Relaxed point defects in Cu2SiZnTe4 (I-4)

Each is one defect in a periodic cell, named by the atoms that it adds and removes. Nearby atoms may have rearranged, and its site needn't be the most stable one. Unless it was free, the lattice is the bulk crystal's, which may come from another functional.

Cu in place of one Te atom (Cu13Si6Te23Zn6, charge -2, atomic moments summing to 0.5 μB), loosely relaxed in r2SCAN+rVV10:
48
Lattice="2.9771 -8.9313 -5.9048 2.9771 8.9313 -5.9048 8.9313 -2.9771 5.9048" pbc="T T T"
Cu 6.032 0.019 -11.627
Zn 7.015 0.344 -9.332
Cu 6.08 -2.776 -8.96
Cu 5.983 2.642 -8.842
Te 4.623 -4.256 -7.511
Te 7.495 -1.367 -7.382
Te 4.429 1.429 -7.255
Si 5.866 -5.892 -5.93
Cu 3.048 -2.976 -5.923
Cu 9.075 -2.946 -5.931
Si 5.952 -0.062 -5.836
Cu 2.969 3.032 -5.84
Cu 4.128 -6.872 -5.003
Te 7.541 -4.444 -4.557
Te 13.343 -4.497 -4.512
Te 10.463 -1.388 -4.453
Te 4.507 4.578 -4.489
Te 4.433 -1.474 -4.357
Te 7.486 1.455 -4.446
Zn 5.994 -3.096 -2.96
Zn 5.957 3.007 -2.972
Cu 8.849 -5.963 -2.949
Zn 11.86 -3.016 -2.942
Cu 2.992 0.038 -2.908
Cu 8.916 -0.015 -2.93
Te 7.451 -7.587 -1.58
Te 4.465 -4.694 -1.566
Te 4.448 1.539 -1.46
Te 10.413 1.469 -1.486
Te 7.575 4.518 -1.535
Te 10.551 -10.427 -1.388
Te 10.341 -4.535 -1.443
Te 7.441 -1.486 -1.434
Te 1.577 -1.415 -1.36
Si 9.003 -8.856 -0.056
Cu 6.071 -6.047 -0.064
Si 3.181 -2.953 -0.005
Si 8.933 -2.977 0.007
Si 8.886 2.926 -0.025
Cu 5.851 -0.058 0.058
Te 10.641 -7.582 1.494
Te 7.456 -4.467 1.462
Te 10.441 -1.515 1.487
Te 7.362 1.505 1.452
Te 4.341 -1.386 1.645
Cu 6.051 -2.858 2.894
Zn 9.088 -5.952 2.972
Zn 8.987 0.111 2.974

Cu in place of one Si atom (Cu13Si5Te24Zn6, charge -3), relaxed in r2SCAN+rVV10:
48
Lattice="2.9771 -8.9313 -5.9048 2.9771 8.9313 -5.9048 8.9313 -2.9771 5.9048" pbc="T T T"
Cu 5.927 0 -11.741
Cu 6.022 -2.995 -8.876
Cu 5.881 2.998 -8.872
Zn 8.883 -0.132 -8.831
Te 4.519 -4.425 -7.371
Te 7.372 -1.523 -7.361
Te 4.527 1.512 -7.362
Si 5.955 -5.971 -5.912
Cu 8.876 -2.983 -5.946
Cu 2.987 -2.939 -5.893
Cu 5.949 -0.008 -5.898
Si 11.863 0 -5.897
Cu 3.03 2.951 -5.933
Si 5.963 5.912 -5.902
Cu 8.93 2.938 -5.847
Te 10.334 -1.453 -4.477
Te 4.427 -1.436 -4.451
Te 7.474 1.41 -4.451
Te 4.444 -7.388 -4.408
Te 7.444 -4.503 -4.435
Te 13.394 -4.511 -4.371
Te 4.48 4.46 -4.44
Zn 5.832 -2.956 -2.987
Zn 6.085 2.931 -2.991
Cu 8.921 -5.948 -2.949
Zn 11.925 -2.83 -2.922
Cu 2.956 -0.068 -2.94
Cu 8.95 0.048 -2.95
Zn 11.913 2.965 -2.931
Te 7.461 -7.442 -1.49
Te 10.385 -4.46 -1.487
Te 7.507 -1.49 -1.506
Te 4.418 1.47 -1.503
Te 10.377 -10.44 -1.447
Te 4.42 -4.541 -1.445
Te 1.505 -1.471 -1.397
Te 10.398 1.457 -1.414
Te 7.493 4.51 -1.433
Cu 5.988 0.013 -0.052
Si 8.945 -2.97 -0.002
Si 8.958 3.006 -0.011
Te 10.422 -7.455 1.409
Te 4.523 -1.524 1.409
Te 7.43 -4.427 1.459
Te 10.472 -1.529 1.468
Te 7.425 1.546 1.451
Cu 5.957 -2.969 2.943
Zn 8.955 0.002 2.952

Cu in place of one Si atom (Cu13Si5Te24Zn6, charge -2, atomic moments summing to 0.8 μB), relaxed in r2SCAN+rVV10:
48
Lattice="2.9771 -8.9313 -5.9048 2.9771 8.9313 -5.9048 8.9313 -2.9771 5.9048" pbc="T T T"
Cu 5.93 -0.001 -11.747
Cu 6.006 -3.001 -8.886
Cu 5.89 2.996 -8.883
Zn 8.892 -0.112 -8.839
Te 4.516 -4.429 -7.371
Te 7.357 -1.515 -7.385
Te 4.547 1.505 -7.38
Si 5.96 -5.968 -5.915
Cu 2.98 -2.95 -5.896
Cu 8.867 -2.968 -5.937
Cu 5.952 -0.011 -5.881
Si 11.87 -0.001 -5.902
Cu 3.035 2.947 -5.931
Cu 8.937 2.946 -5.859
Si 5.966 5.922 -5.897
Te 4.419 -1.443 -4.458
Te 10.335 -1.445 -4.469
Te 7.483 1.424 -4.46
Te 4.446 -7.388 -4.421
Te 7.437 -4.49 -4.431
Te 13.398 -4.512 -4.387
Te 4.481 4.459 -4.439
Cu 8.919 -5.943 -2.955
Zn 5.829 -2.949 -2.967
Zn 6.082 2.935 -2.978
Zn 11.922 -2.856 -2.921
Cu 2.961 -0.067 -2.935
Cu 8.942 0.045 -2.944
Zn 11.922 2.971 -2.926
Te 7.465 -7.435 -1.49
Te 10.382 -4.466 -1.483
Te 7.501 -1.486 -1.499
Te 4.422 1.47 -1.504
Te 10.377 -10.446 -1.447
Te 4.416 -4.537 -1.443
Te 1.511 -1.468 -1.398
Te 10.398 1.456 -1.425
Te 7.488 4.52 -1.431
Si 8.942 -2.972 0.001
Cu 5.98 0.008 -0.047
Si 8.944 2.995 0.004
Te 10.423 -7.459 1.415
Te 4.524 -1.526 1.423
Te 7.432 -4.43 1.461
Te 10.48 -1.535 1.464
Te 7.417 1.534 1.458
Cu 5.96 -2.975 2.944
Zn 8.955 -0.006 2.957

Zn in place of one Te atom (Cu12Si6Te23Zn7, charge -2), loosely relaxed in r2SCAN+rVV10:
48
Lattice="2.9771 -8.9313 -5.9048 2.9771 8.9313 -5.9048 8.9313 -2.9771 5.9048" pbc="T T T"
Zn 7.872 -0.331 -9.634
Cu 6.097 -2.848 -8.875
Cu 5.581 2.865 -8.795
Te 4.611 -4.302 -7.385
Te 7.483 -1.429 -7.274
Te 4.384 1.394 -7.212
Cu 3.05 -2.93 -5.867
Cu 9.175 -2.878 -5.945
Si 5.998 -5.852 -5.845
Si 5.959 -0.034 -5.804
Cu 2.984 3.055 -5.791
Cu 3.283 -8.687 -5.477
Te 7.72 -4.415 -4.572
Te 4.543 4.612 -4.491
Te 13.432 -4.458 -4.427
Te 10.47 -1.361 -4.371
Te 7.481 1.479 -4.41
Zn 4.564 -6.89 -4.267
Te 4.458 -1.466 -4.293
Zn 6.037 -3.179 -3.03
Zn 5.945 3.057 -2.96
Cu 8.882 -5.989 -2.905
Zn 11.848 -3.049 -2.918
Cu 2.966 0.04 -2.869
Cu 8.87 -0.005 -2.865
Te 4.751 -5.201 -2.015
Te 7.505 -7.658 -1.561
Te 7.621 4.517 -1.502
Te 10.324 -4.526 -1.395
Te 7.379 -1.509 -1.417
Te 4.457 1.55 -1.445
Te 10.398 1.478 -1.434
Te 1.531 -1.352 -1.294
Te 10.614 -10.444 -1.237
Si 3.298 -3.023 -0.186
Si 9.011 -8.865 0.01
Cu 6.122 -6.142 -0.05
Si 8.912 -2.951 0.032
Si 8.956 2.975 0.047
Cu 5.866 0.009 0.094
Te 7.333 -4.386 1.433
Te 10.463 -7.384 1.52
Te 10.434 -1.506 1.512
Te 7.433 1.52 1.51
Te 4.328 -1.374 1.634
Cu 6.065 -2.775 3.01
Zn 8.924 -5.78 3.056
Zn 8.995 0.07 3.061

Zn in place of one Te atom (Cu12Si6Te23Zn7, charge -4), loosely relaxed in r2SCAN+rVV10:
48
Lattice="2.9771 -8.9313 -5.9048 2.9771 8.9313 -5.9048 8.9313 -2.9771 5.9048" pbc="T T T"
Zn 8.184 -0.152 -9.529
Cu 5.946 -3.001 -8.908
Cu 5.641 2.831 -8.863
Te 4.536 -4.417 -7.368
Te 7.417 -1.552 -7.418
Te 4.395 1.384 -7.284
Cu 9.14 -2.833 -6.017
Cu 3 -2.984 -5.852
Si 5.977 -0.083 -5.91
Si 5.945 -5.898 -5.778
Cu 2.971 2.992 -5.846
Cu 3.484 -8.731 -5.381
Te 7.633 -4.316 -4.625
Te 13.438 -4.477 -4.455
Te 10.499 -1.367 -4.464
Te 7.502 1.439 -4.489
Te 4.513 4.519 -4.478
Te 4.447 -1.462 -4.369
Zn 4.579 -6.833 -4.135
Cu 8.743 -5.954 -3.029
Zn 5.997 -3.123 -3
Zn 11.799 -3.058 -2.967
Zn 5.987 2.965 -2.961
Cu 2.995 0.017 -2.877
Cu 8.922 -0.033 -2.946
Te 6.876 -7.412 -2.129
Te 4.344 -4.707 -1.721
Te 10.285 -4.617 -1.458
Te 7.598 4.469 -1.485
Te 7.445 -1.508 -1.443
Te 4.476 1.516 -1.429
Te 10.393 1.455 -1.449
Te 1.596 -1.417 -1.292
Te 10.67 -10.561 -1.178
Si 8.888 -8.752 -0.29
Cu 5.946 -6.028 -0.196
Si 3.245 -3 -0.012
Si 8.909 -3.029 0.001
Cu 5.917 -0.029 0.067
Si 8.952 2.933 0.067
Te 7.347 -4.493 1.38
Te 10.415 -7.446 1.502
Te 10.423 -1.562 1.483
Te 7.401 1.498 1.538
Te 4.523 -1.424 1.699
Zn 9.003 -5.872 3.012
Cu 6.179 -2.92 3.073
Zn 8.918 -0.064 3.076

Zn in place of one Te atom (Cu12Si6Te23Zn7, charge -1, atomic moments summing to 0.5 μB), relaxed in r2SCAN+rVV10:
48
Lattice="2.9771 -8.9313 -5.9048 2.9771 8.9313 -5.9048 8.9313 -2.9771 5.9048" pbc="T T T"
Cu 6.153 -0.001 -11.564
Zn 7.713 -0.444 -9.729
Cu 6.113 -2.837 -8.875
Cu 5.878 2.952 -8.78
Te 4.622 -4.308 -7.402
Te 7.519 -1.418 -7.287
Te 4.499 1.463 -7.3
Cu 3.062 -2.93 -5.894
Cu 9.086 -2.937 -5.876
Si 5.937 -5.876 -5.831
Si 5.987 -0.007 -5.849
Cu 3.013 2.994 -5.846
Zn 4.332 -7.046 -4.529
Te 7.591 -4.438 -4.463
Te 4.518 4.543 -4.453
Te 13.398 -4.514 -4.435
Te 4.475 -1.427 -4.362
Te 10.478 -1.389 -4.396
Te 7.524 1.471 -4.437
Cu 8.884 -5.959 -2.868
Zn 6.041 -3.01 -2.948
Zn 11.898 -3.004 -2.91
Cu 8.924 -0.003 -2.904
Cu 3.032 0.051 -2.885
Zn 5.999 2.99 -2.937
Te 7.476 -7.611 -1.558
Te 4.516 -4.612 -1.529
Te 7.577 4.505 -1.458
Te 10.363 -4.493 -1.404
Te 1.621 -1.462 -1.399
Te 7.456 -1.435 -1.377
Te 4.465 1.547 -1.41
Te 10.422 1.459 -1.442
Te 10.576 -10.441 -1.297
Cu 6.104 -6.033 -0.058
Si 8.999 -8.864 0.002
Si 3.155 -2.997 0.006
Si 8.952 -2.94 0.044
Si 8.935 2.931 0.034
Cu 5.881 0.006 0.109
Te 10.543 -7.446 1.489
Te 7.415 -4.395 1.476
Te 10.473 -1.503 1.523
Te 7.406 1.534 1.53
Te 4.35 -1.399 1.638
Zn 8.977 -5.908 2.989
Cu 6.053 -2.854 3.018
Zn 9 0.075 3.031

Zn in place of one Te atom (Cu12Si6Te23Zn7, charge -3, atomic moments summing to 0.6 μB), loosely relaxed in r2SCAN+rVV10:
48
Lattice="2.9771 -8.9313 -5.9048 2.9771 8.9313 -5.9048 8.9313 -2.9771 5.9048" pbc="T T T"
Zn 8.153 -0.192 -9.489
Cu 5.97 -2.986 -8.907
Cu 5.707 2.856 -8.833
Te 4.536 -4.405 -7.398
Te 7.398 -1.549 -7.364
Te 4.411 1.384 -7.302
Cu 9.142 -2.848 -5.989
Cu 3.002 -2.976 -5.884
Si 5.964 -0.063 -5.887
Cu 2.972 2.983 -5.869
Si 5.953 -5.875 -5.814
Cu 3.454 -8.716 -5.361
Te 7.634 -4.334 -4.614
Te 13.44 -4.486 -4.458
Te 10.508 -1.355 -4.471
Te 7.496 1.43 -4.464
Te 4.506 4.513 -4.484
Te 4.44 -1.466 -4.377
Zn 4.638 -6.861 -4.147
Cu 8.74 -5.97 -3.014
Zn 6.013 -3.103 -3.007
Zn 11.811 -3.061 -2.984
Zn 5.985 2.965 -2.955
Cu 2.986 0.016 -2.892
Cu 8.927 -0.044 -2.942
Te 6.909 -7.43 -2.042
Te 4.405 -4.685 -1.654
Te 10.287 -4.599 -1.473
Te 10.392 1.461 -1.463
Te 7.589 4.468 -1.485
Te 7.441 -1.499 -1.434
Te 4.452 1.519 -1.432
Te 1.542 -1.377 -1.309
Te 10.648 -10.557 -1.2
Si 8.896 -8.763 -0.286
Cu 5.971 -6.03 -0.125
Si 3.143 -2.993 -0.063
Si 8.923 -3.016 -0.006
Cu 5.899 -0.03 0.072
Si 8.947 2.934 0.059
Te 7.384 -4.478 1.405
Te 10.462 -7.468 1.476
Te 10.427 -1.548 1.476
Te 7.394 1.5 1.53
Te 4.457 -1.493 1.625
Zn 9.02 -5.896 2.992
Cu 6.151 -2.921 3.05
Zn 8.913 -0.054 3.061

Zn in place of one Te atom (Cu12Si6Te23Zn7, charge +1, atomic moments summing to 0.7 μB), loosely relaxed in r2SCAN+rVV10:
48
Lattice="2.9771 -8.9313 -5.9048 2.9771 8.9313 -5.9048 8.9313 -2.9771 5.9048" pbc="T T T"
Cu 6.018 -2.943 -8.861
Zn 8.73 0.051 -8.847
Cu 5.907 2.951 -8.75
Te 4.538 -4.376 -7.405
Te 7.404 -1.534 -7.289
Te 4.512 1.459 -7.317
Si 5.877 -5.956 -5.889
Cu 3.02 -2.956 -5.92
Cu 9.002 -2.969 -5.877
Cu 3.007 2.98 -5.876
Si 5.98 -0.008 -5.833
Zn 4.367 -7.342 -4.461
Te 7.475 -4.505 -4.471
Te 13.414 -4.509 -4.376
Te 4.444 -1.443 -4.401
Te 10.426 -1.418 -4.409
Te 7.508 1.466 -4.416
Te 4.477 4.512 -4.427
Cu 8.927 -5.933 -2.972
Zn 6.013 -2.971 -2.965
Zn 11.878 -2.99 -2.906
Cu 8.958 0.022 -2.92
Cu 3.036 0.051 -2.928
Zn 5.994 2.99 -2.924
Te 7.485 -7.433 -1.502
Te 4.478 -4.501 -1.462
Te 10.443 1.482 -1.459
Te 7.542 4.525 -1.458
Te 10.481 -10.379 -1.406
Te 10.357 -4.502 -1.433
Te 1.62 -1.394 -1.38
Te 7.493 -1.439 -1.442
Te 4.441 1.521 -1.428
Si 8.949 -8.912 0.021
Cu 6.014 -5.962 0.016
Si 3.037 -2.976 0.049
Si 8.944 -2.951 0.014
Cu 5.947 0.012 0.01
Si 8.966 2.979 -0.009
Cu 11.836 5.869 -0.001
Te 7.427 1.561 1.445
Te 10.564 -7.506 1.464
Te 7.444 -4.405 1.493
Te 10.475 -1.522 1.484
Te 4.464 -1.438 1.53
Zn 8.982 0.074 2.921
Zn 9.024 -5.905 2.996
Cu 6.019 -2.894 2.984

Si in place of one Te atom (Cu12Si7Te23Zn6, charge -1, atomic moments summing to 0.6 μB), relaxed in r2SCAN+rVV10:
48
Lattice="2.9771 -8.9313 -5.9048 2.9771 8.9313 -5.9048 8.9313 -2.9771 5.9048" pbc="T T T"
Cu 5.96 -2.945 -8.856
Te 4.54 -4.431 -7.358
Te 7.441 -1.48 -7.389
Te 4.535 1.506 -7.368
Cu 2.985 -2.989 -5.907
Cu 8.931 -2.982 -5.908
Si 5.97 -0.028 -5.909
Cu 2.994 2.976 -5.902
Cu 3.09 -8.777 -5.819
Si 5.788 -6.081 -5.777
Si 4.36 -7.407 -4.508
Te 7.454 -4.537 -4.496
Te 13.457 -4.477 -4.486
Te 4.446 -1.455 -4.431
Te 10.406 -1.448 -4.446
Te 7.455 1.452 -4.433
Te 4.45 4.527 -4.449
Zn 5.75 -8.692 -3.085
Cu 3.09 -6.114 -3.064
Cu 8.909 -5.94 -2.959
Zn 5.989 -3.029 -2.974
Zn 11.937 -2.987 -2.958
Cu 2.983 0.001 -2.95
Cu 8.923 -0.007 -2.954
Zn 5.911 2.961 -2.918
Te 10.39 -10.453 -1.479
Te 7.482 -7.44 -1.48
Te 4.418 -4.535 -1.507
Te 10.384 -4.497 -1.467
Te 7.471 -1.473 -1.458
Te 10.381 1.461 -1.466
Te 7.496 4.49 -1.474
Te 1.525 -1.437 -1.436
Te 4.385 1.469 -1.422
Si 8.943 -8.935 -0.023
Cu 5.966 -5.964 -0.014
Si 3.006 -2.972 -0.015
Si 8.944 -2.973 -0.01
Cu 5.933 -0.015 0.009
Si 8.937 2.983 0.009
Te 10.499 -7.531 1.469
Te 7.422 -4.425 1.453
Te 4.433 -1.474 1.5
Te 10.446 -1.52 1.468
Te 7.41 1.536 1.459
Cu 5.944 -2.954 2.921
Zn 8.969 -5.96 2.964
Zn 8.947 0.045 2.983

Si in place of one Cu atom (Cu11Si7Te24Zn6, charge +3), relaxed in r2SCAN+rVV10:
48
Lattice="2.9771 -8.9313 -5.9048 2.9771 8.9313 -5.9048 8.9313 -2.9771 5.9048" pbc="T T T"
Cu 5.935 -2.971 -8.858
Si 5.954 2.974 -8.854
Zn 8.995 -0.071 -8.749
Te 4.478 -4.431 -7.398
Te 7.394 -1.548 -7.357
Te 4.454 1.498 -7.358
Si 5.98 -5.859 -5.957
Cu 3.036 -2.964 -5.896
Cu 8.94 -3.001 -5.906
Cu 14.842 -2.977 -5.908
Si 11.901 -0.121 -5.948
Si 6.048 -0.01 -5.867
Cu 8.937 2.925 -5.913
Si 5.855 5.976 -5.841
Te 4.455 -7.442 -4.454
Te 13.425 -4.527 -4.457
Te 7.505 -4.528 -4.434
Te 4.432 -1.385 -4.448
Te 10.352 -1.444 -4.443
Te 7.471 1.481 -4.408
Te 4.416 4.481 -4.399
Zn 11.848 -3.039 -3.059
Zn 6.025 -2.916 -3.074
Cu 8.976 -5.96 -2.949
Cu 2.966 0.025 -2.945
Cu 8.899 -0.004 -2.945
Zn 5.95 2.98 -2.888
Zn 11.822 3.032 -2.856
Te 10.406 -10.474 -1.517
Te 4.462 -4.46 -1.457
Te 7.458 -1.465 -1.457
Te 1.526 -1.433 -1.455
Te 10.346 1.442 -1.459
Te 7.496 4.502 -1.462
Te 7.552 -7.42 -1.442
Te 10.401 -4.504 -1.443
Te 4.386 1.458 -1.428
Si 8.933 -2.977 -0.024
Cu 5.95 0.01 0.008
Cu 11.901 0.038 0.004
Si 8.914 2.973 -0.012
Te 7.405 -4.434 1.42
Te 4.496 -1.542 1.442
Te 10.464 -1.543 1.431
Te 7.412 1.532 1.446
Te 10.442 -7.448 1.45
Cu 5.953 -2.997 2.928
Zn 8.94 0 2.884

Zn in place of one Cu atom (Cu31Si16Te64Zn17, charge +1), relaxed in r2SCAN+rVV10:
128
Lattice="0 -11.9085 -11.8097 -11.9085 0 -11.8097 11.9085 0 -11.8097" pbc="T T T"
Te -1.443 -10.39 -30.965
Cu 2.978 -8.933 -29.522
Te -4.437 -10.469 -28.058
Te 1.515 -10.464 -28.055
Te -1.515 -7.402 -28.056
Zn -0.002 -8.935 -26.57
Zn 5.946 -8.935 -26.572
Cu 2.973 -5.96 -26.568
Te -7.476 -10.453 -25.081
Te -1.53 -10.447 -25.077
Te 4.42 -10.444 -25.077
Te -4.428 -7.422 -25.075
Te 1.531 -7.425 -25.077
Te -1.533 -4.508 -25.078
Si -2.977 -8.937 -23.621
Si 2.974 -8.936 -23.612
Si 8.907 -8.908 -23.58
Cu 0.001 -5.969 -23.624
Si 3 -3.006 -23.58
Te -4.489 -10.378 -22.154
Te 1.459 -10.38 -22.155
Te 7.397 -10.376 -22.151
Te -7.417 -7.489 -22.155
Te -1.464 -7.493 -22.157
Te 4.487 -7.485 -22.158
Te -4.492 -4.421 -22.152
Te 1.455 -4.434 -22.15
Te -10.397 -10.347 -22.103
Te -1.516 -1.56 -22.104
Cu -5.952 -8.934 -20.666
Cu -0.002 -8.935 -20.668
Cu 5.944 -8.923 -20.657
Zn -2.972 -5.962 -20.672
Zn 2.979 -5.962 -20.658
Zn 8.926 -5.95 -20.66
Cu 0.013 -2.989 -20.65
Cu 5.96 -2.986 -20.659
Zn 8.892 -11.867 -20.615
Cu 11.891 -8.917 -20.647
Zn 3.009 -0.042 -20.615
Te -7.394 -10.39 -19.163
Te -1.448 -10.396 -19.177
Te 4.505 -10.398 -19.174
Te -10.456 -7.465 -19.167
Te -4.508 -7.467 -19.177
Te 1.444 -7.473 -19.174
Te 7.401 -7.468 -19.17
Te -7.4 -4.444 -19.175
Te -1.451 -4.445 -19.168
Te 4.507 -4.444 -19.171
Te -4.516 -1.522 -19.161
Te 1.442 -1.523 -19.155
Si 5.951 -11.902 -17.709
Cu -2.976 -8.932 -17.726
Cu 2.982 -8.93 -17.725
Cu 8.925 -8.927 -17.711
Si -5.954 -5.957 -17.714
Si 0.009 -5.953 -17.715
Si 5.952 -5.957 -17.712
Si 11.898 -5.959 -17.715
Cu -2.976 -2.98 -17.712
Cu 2.985 -2.987 -17.71
Cu 8.924 -2.985 -17.727
Si 0 -0.002 -17.694
Si 5.956 -0.011 -17.71
Te -4.446 -10.457 -16.257
Te 1.52 -10.474 -16.265
Te -1.52 -7.391 -16.261
Te 4.438 -7.402 -16.252
Te -10.391 -4.521 -16.26
Te 7.466 -4.511 -16.254
Te -7.465 -1.454 -16.256
Te -7.469 -7.398 -16.248
Te -4.441 -4.515 -16.249
Te 1.514 -4.511 -16.247
Te -1.518 -1.447 -16.244
Te 4.436 -1.444 -16.247
Cu 2.986 -11.903 -14.771
Zn 0.041 -8.9 -14.817
Zn 5.96 -8.93 -14.772
Cu -2.975 -5.952 -14.758
Cu 8.92 -5.964 -14.766
Cu 2.984 -5.95 -14.764
Zn -5.946 -2.976 -14.765
Zn 0.002 -2.977 -14.762
Zn 5.95 -2.981 -14.771
Zn 11.862 -3.017 -14.81
Cu -2.978 -0.002 -14.754
Cu 2.975 -0.002 -14.755
Cu 8.916 -0.014 -14.778
Te -1.568 -10.389 -13.317
Te -4.42 -7.421 -13.272
Te 1.528 -7.407 -13.271
Te -7.488 -4.49 -13.274
Te -1.532 -4.487 -13.268
Te 4.427 -4.49 -13.266
Te -10.346 -1.525 -13.313
Te -4.423 -1.468 -13.265
Te 1.529 -1.465 -13.267
Te 7.476 -1.458 -13.271
Si 3.001 -8.913 -11.84
Cu -5.954 -5.957 -11.817
Cu 5.956 -5.955 -11.814
Cu -0.001 -5.946 -11.817
Si -2.976 -2.979 -11.803
Si 2.976 -2.978 -11.811
Si 8.907 -2.998 -11.838
Cu -5.943 -0.002 -11.813
Cu 0 -0.003 -11.815
Cu 5.943 -0.003 -11.815
Te -1.459 -7.477 -10.342
Te -4.492 -4.427 -10.348
Te 1.462 -4.422 -10.348
Te -7.404 -1.533 -10.341
Te -1.462 -1.534 -10.347
Te 4.487 -1.535 -10.347
Zn 2.973 -5.949 -8.862
Cu -0.002 -2.979 -8.86
Cu 5.95 -2.977 -8.857
Zn -2.974 -0.003 -8.863
Zn 2.976 0 -8.862
Te -1.446 -4.44 -7.365
Te -4.507 -1.513 -7.367
Te 1.447 -1.518 -7.37
Cu 2.976 -2.981 -5.915
Si -0.001 -0.005 -5.92
Te -1.524 -1.444 -4.456
Zn 0 0.001 -0.005

Cu in place of one Zn atom (Cu33Si16Te64Zn15, charge -1), relaxed in r2SCAN+rVV10:
128
Lattice="0 -11.9085 -11.8097 -11.9085 0 -11.8097 11.9085 0 -11.8097" pbc="T T T"
Zn -2.962 -11.899 -32.466
Cu 0.001 -8.931 -32.461
Te -1.438 -10.399 -30.966
Si 0.038 -11.887 -29.492
Cu 2.957 -8.955 -29.506
Cu -2.953 -8.91 -29.511
Si -0.036 -5.979 -29.493
Te -4.43 -10.465 -28.062
Te 1.47 -10.423 -28.012
Te -1.467 -7.445 -28.012
Cu -2.968 -11.898 -26.553
Cu 2.966 -11.893 -26.588
Zn -5.94 -8.929 -26.573
Cu 0.003 -8.937 -26.57
Zn 5.94 -8.933 -26.572
Cu -2.958 -5.976 -26.589
Zn 0.005 -2.991 -26.575
Cu 2.957 -5.963 -26.55
Te -7.483 -10.443 -25.08
Te -1.495 -10.402 -25.132
Te 4.415 -10.44 -25.073
Te 1.49 -7.463 -25.13
Te -4.414 -7.424 -25.073
Te -1.528 -4.503 -25.08
Cu -0.027 -11.889 -23.65
Cu 5.951 -11.904 -23.625
Si -2.955 -8.974 -23.647
Si -8.929 -8.935 -23.614
Si 2.953 -8.892 -23.648
Si 8.931 -8.93 -23.614
Cu -5.947 -5.96 -23.626
Cu 0.025 -5.978 -23.645
Si -2.969 -2.982 -23.626
Si 2.979 -2.982 -23.614
Te -10.446 -10.375 -22.151
Te -4.498 -10.375 -22.154
Te 1.46 -10.368 -22.179
Te 7.422 -10.379 -22.152
Te -7.42 -7.484 -22.153
Te -1.465 -7.497 -22.176
Te 4.496 -7.491 -22.157
Te -4.487 -4.421 -22.157
Te 1.462 -4.428 -22.162
Te -1.464 -1.533 -22.154
Zn 2.965 -11.893 -20.689
Cu -5.96 -8.934 -20.661
Cu -0.001 -8.933 -20.679
Cu 5.958 -8.93 -20.663
Zn -8.943 -5.963 -20.657
Zn -2.966 -5.968 -20.685
Zn 2.985 -5.957 -20.679
Cu 0.003 -2.981 -20.668
Zn 2.976 -0.004 -20.66
Te -7.407 -10.394 -19.164
Te -1.447 -10.396 -19.179
Te 4.507 -10.398 -19.179
Te -10.466 -7.464 -19.156
Te -4.508 -7.464 -19.177
Te 1.446 -7.467 -19.181
Te 7.409 -7.472 -19.167
Te -7.398 -4.444 -19.174
Te -1.448 -4.446 -19.178
Te 4.508 -4.442 -19.172
Te -4.509 -1.508 -19.175
Te 1.443 -1.515 -19.174
Si 5.957 -11.902 -17.709
Cu -2.978 -8.933 -17.725
Cu 2.979 -8.93 -17.726
Si -5.959 -5.962 -17.707
Si 0.004 -5.954 -17.718
Si 5.961 -5.955 -17.716
Cu -2.971 -2.973 -17.722
Cu 2.978 -2.975 -17.722
Si 5.95 -0.004 -17.715
Te -4.446 -10.462 -16.253
Te 1.514 -10.464 -16.256
Te -1.515 -7.398 -16.254
Te 4.445 -7.401 -16.254
Te -10.397 -4.516 -16.258
Te -4.442 -4.507 -16.255
Te 1.513 -4.508 -16.251
Te -7.469 -1.447 -16.255
Te -1.513 -1.436 -16.256
Te -7.482 -7.396 -16.247
Te 7.476 -4.518 -16.25
Te 4.435 -1.441 -16.248
Zn 0.001 -8.931 -14.766
Cu -2.979 -5.951 -14.761
Cu 2.98 -5.954 -14.762
Zn -5.955 -2.978 -14.759
Zn -0.005 -2.964 -14.768
Zn 5.957 -2.979 -14.776
Cu -8.931 -0.002 -14.761
Cu 8.928 0.001 -14.761
Te -1.53 -10.443 -13.267
Te -4.424 -7.42 -13.27
Te 1.532 -7.419 -13.267
Te -7.49 -4.492 -13.27
Te -1.53 -4.487 -13.268
Te 4.429 -4.49 -13.268
Te -10.378 -1.467 -13.266
Te -4.422 -1.464 -13.27
Te 1.53 -1.454 -13.272
Te 7.482 -1.465 -13.268
Cu -5.957 -5.956 -11.816
Cu -0.001 -5.954 -11.812
Si -2.98 -2.975 -11.807
Si 2.97 -2.975 -11.817
Cu -11.906 -0.001 -11.811
Cu -5.952 -0.001 -11.815
Te -1.462 -1.529 -10.356
Te -1.462 -7.488 -10.341
Te -4.493 -4.425 -10.349
Te 1.464 -4.422 -10.344
Te -7.418 -1.53 -10.347
Te 4.486 -1.534 -10.349
Zn -2.977 -5.951 -8.853
Cu -5.955 -2.978 -8.856
Cu -0.004 -2.975 -8.86
Cu 5.954 -2.977 -8.857
Zn -2.982 0 -8.871
Te -1.442 -4.442 -7.365
Te -4.505 -1.514 -7.363
Te 1.447 -1.507 -7.372
Cu -2.975 -2.983 -5.911
Cu 2.972 -2.98 -5.914
Si -0.004 -0.002 -5.908
Te -1.514 -1.447 -4.439
